Relaxed point defects in Sr2Al2O5 (Ima2)

Each is one defect in a periodic cell, named by the atoms that it adds and removes. Nearby atoms may have rearranged, and its site needn't be the most stable one. Unless it was free, the lattice is the bulk crystal's, which may come from another functional.

Na in place of one Al atom (Al19NaO50Sr20, charge -2), loosely relaxed in r2SCAN:
90
Lattice="-7.4335 2.7735 8.1345 7.4335 2.7735 8.1345 -7.4335 8.3206 -2.7115" pbc="T T T"
O -2.6 3.444 -0.249
Na -7.419 8.32 -0.031
Sr -5.76 5.394 0.055
O -0.146 1.631 1.178
O -7.285 6.73 1.508
O -3.735 7.344 1.762
Sr -1.633 2.904 2.624
O -4.977 4.977 2.566
O -1.927 5.404 2.641
Sr -9.058 8.277 2.656
Sr -5.821 8.392 2.673
Sr -1.64 8.383 2.691
Al -3.586 5.933 2.801
O 0.079 4.249 4.079
O -7.344 6.907 4.111
O -0.083 6.964 4.084
O -7.556 9.718 4.085
O -0.178 1.558 4.174
O -3.707 6.543 4.445
O -11.17 10.074 4.479
Sr -5.758 5.445 5.299
O -5.295 8.613 5.328
O -2.088 8.567 5.301
O 2.173 2.463 5.41
Al -0.153 2.817 5.447
O -5.366 3.009 5.356
O -2.172 3.106 5.37
Sr -1.687 5.489 5.432
O -9.38 8.146 5.381
Al -7.45 8.322 5.408
Al -0.186 8.275 5.387
Sr -5.799 11.027 5.383
Al -3.746 2.372 5.548
Sr 1.641 5.556 5.463
Al -3.706 7.924 5.525
Sr -13.198 11.117 5.526
Sr -9.122 11.099 5.473
Sr -1.629 11.06 5.517
Al 3.753 3.153 5.595
Al -11.037 8.673 5.555
O -7.518 4.17 6.721
O 0.196 9.47 6.653
O 0.01 4.094 6.784
O -7.265 6.938 6.787
O -0.166 6.85 6.774
O -7.467 9.67 6.777
O 3.75 3.763 7.243
O -3.668 7.32 7.166
O -11.149 9.319 7.18
O -2.473 10.556 7.899
O -12.366 11.689 7.901
O -5.284 5.27 7.957
O -2.141 5.201 8.095
Al -7.113 5.596 8.061
O 1.866 5.647 8.107
Sr -1.608 8.385 8.13
Sr -5.69 8.476 8.135
O -5.472 10.963 8.082
Al -7.405 11.103 8.147
O -9.371 11.227 8.133
Al -0.069 5.494 8.154
Sr -9.032 8.317 8.151
Al -11.034 10.699 8.248
Al -3.829 11.519 8.236
Al 3.544 5.182 8.269
Al -3.705 5.947 8.253
O -7.231 7.011 9.446
O 0.019 4.126 9.483
O -0.213 6.841 9.534
O -7.449 9.76 9.522
O 3.724 4.613 9.917
O -3.74 6.579 9.882
O -3.694 12.075 9.897
Sr 1.6 5.565 10.849
Al -7.391 8.367 10.83
O -5.33 8.615 10.801
O -2.14 8.613 10.84
Sr -1.736 5.402 10.877
Sr -5.813 5.515 10.946
Al -0.269 8.275 10.886
Sr -5.738 11.06 10.944
Al -3.741 7.926 11.005
O 0.073 4.184 12.224
O -0.16 6.951 12.186
O -7.336 12.498 12.192
O -3.709 7.294 12.631
O -5.006 10.534 13.383
O -2.076 5.268 13.525
Al -0.013 5.544 13.57
Sr -1.723 8.433 13.7

Na in place of one Al atom (Al19NaO50Sr20), loosely relaxed in r2SCAN:
90
Lattice="-7.4335 2.7735 8.1345 7.4335 2.7735 8.1345 -7.4335 8.3206 -2.7115" pbc="T T T"
Na -6.653 8.357 -0.33
O -2.432 3.33 -0.128
O -0.123 1.658 1.267
O -7.233 6.861 1.399
O -7.676 8.306 1.429
O -3.912 7.316 1.618
Sr -1.665 2.961 2.595
O -2.319 5.241 2.621
O -5.514 5.297 2.691
Sr -1.752 8.243 2.724
Al -3.889 5.952 2.759
Sr -5.754 8.318 2.944
Sr -9.234 8.258 3.099
O 0.149 4.167 4.085
O -7.364 6.921 4.149
O -0.093 6.896 4.109
O -7.474 9.758 4.099
O -3.813 6.775 4.299
O -11.03 9.998 4.341
O -1.749 2.808 5.245
O -4.706 3.396 5.152
O 1.959 2.484 5.329
O -2.078 8.572 5.266
Al -3.422 2.325 5.417
Sr -1.795 5.449 5.386
Sr -5.754 5.502 5.406
Al -0.26 8.277 5.377
Sr 1.664 5.615 5.504
Al -3.716 8.016 5.545
Al -7.382 8.347 5.544
O -5.359 8.648 5.451
Al 0.072 2.927 5.63
Al 3.605 3.133 5.556
O -9.327 8.187 5.553
Al -10.998 8.706 5.568
Sr -9.065 11.11 5.55
Sr -5.752 11.088 5.607
Sr -1.682 11.063 5.615
O 0.21 9.496 6.595
O -7.578 4.103 6.729
O -0.21 6.878 6.776
O -7.268 6.953 6.848
O -7.442 9.712 6.85
O 0.091 4.186 6.879
O -3.641 7.14 7.024
O -11.202 9.396 7.137
O 3.65 3.824 7.155
O -3.233 10.081 7.431
Sr -5.704 2.842 7.923
O -5.351 5.297 8.005
O -2.152 5.148 8.115
Al -7.165 5.65 8.139
Sr 1.675 8.169 8.071
Sr -5.572 8.551 8.137
Al -0.065 5.557 8.187
O 1.928 5.759 8.168
Al -3.72 5.899 8.22
Sr -9.056 8.337 8.23
Sr -1.679 8.434 8.157
Al -11.003 10.768 8.184
Al -7.452 11.148 8.247
O -9.325 11.195 8.196
Al -3.924 11.434 8.199
Al 3.58 5.193 8.274
O -5.619 11.11 8.263
O 0.014 4.22 9.542
O -0.212 6.961 9.534
O -7.217 7.069 9.506
O -7.479 9.746 9.606
O -3.712 6.765 9.744
O -3.558 11.983 9.814
O 3.744 4.521 9.892
O -4.596 3.665 10.327
Sr -1.8 5.423 10.814
Sr -5.664 5.665 10.834
Al -7.184 8.399 10.847
O -5.299 8.663 10.825
O -2.078 8.668 10.865
Sr -5.743 11.13 10.93
Sr 1.615 5.618 10.962
Al -3.683 8 10.981
Al -0.094 8.259 10.961
O -7.395 12.499 12.15
O -0.01 4.245 12.278
O -0.263 6.91 12.26
O -3.75 7.211 12.537
O -4.9 10.507 13.333
O -2.263 5.152 13.532
Al -0.415 5.501 13.57
Sr -1.746 8.444 13.737
